Relaxed point defects in SrBiSn2 (P4/mmm)

Each is one defect in a periodic cell, named by the atoms that it adds and removes. Nearby atoms may have rearranged, and its site needn't be the most stable one. Unless it was free, the lattice is the bulk crystal's, which may come from another functional.

One Bi vacancy (Bi11Sn24Sr12), relaxed in r2SCAN+rVV10:
47
Lattice="9.6188 0 0 0 9.6188 0 0 0 15.2339" pbc="T T T"
Sr 0.06 0.06 0
Sr 4.75 0.06 0
Bi 7.214 2.405 0
Sr 0.06 4.75 0
Sr 4.75 4.75 0
Bi 2.405 7.214 0
Bi 7.214 7.214 0
Sn 2.405 0.121 2.544
Sn 0.121 2.405 2.544
Sn 4.689 2.405 2.544
Sn 2.405 4.689 2.544
Sn 7.214 4.84 2.515
Sn 4.84 7.214 2.515
Sn 9.588 7.214 2.515
Sn 7.214 9.588 2.515
Bi 2.405 2.405 4.996
Bi 7.214 2.405 5.074
Sr 4.82 4.82 5.078
Sr 9.608 4.82 5.078
Bi 2.405 7.214 5.074
Bi 7.214 7.214 5.086
Sr 4.82 9.608 5.078
Sr 9.608 9.608 5.078
Sn 7.214 0.045 7.617
Sn 4.92 2.405 7.617
Sn 9.509 2.405 7.617
Sn 7.214 4.765 7.617
Sn 2.405 4.92 7.617
Sn 0.045 7.214 7.617
Sn 4.765 7.214 7.617
Sn 2.405 9.509 7.617
Bi 7.214 7.214 10.148
Bi 2.405 2.405 10.238
Bi 7.214 2.405 10.16
Sr 4.82 4.82 10.156
Sr 9.608 4.82 10.156
Bi 2.405 7.214 10.16
Sr 4.82 9.608 10.156
Sr 9.608 9.608 10.156
Sn 2.405 0.121 12.69
Sn 0.121 2.405 12.69
Sn 4.689 2.405 12.69
Sn 2.405 4.689 12.69
Sn 7.214 4.84 12.719
Sn 4.84 7.214 12.719
Sn 9.588 7.214 12.719
Sn 7.214 9.588 12.719
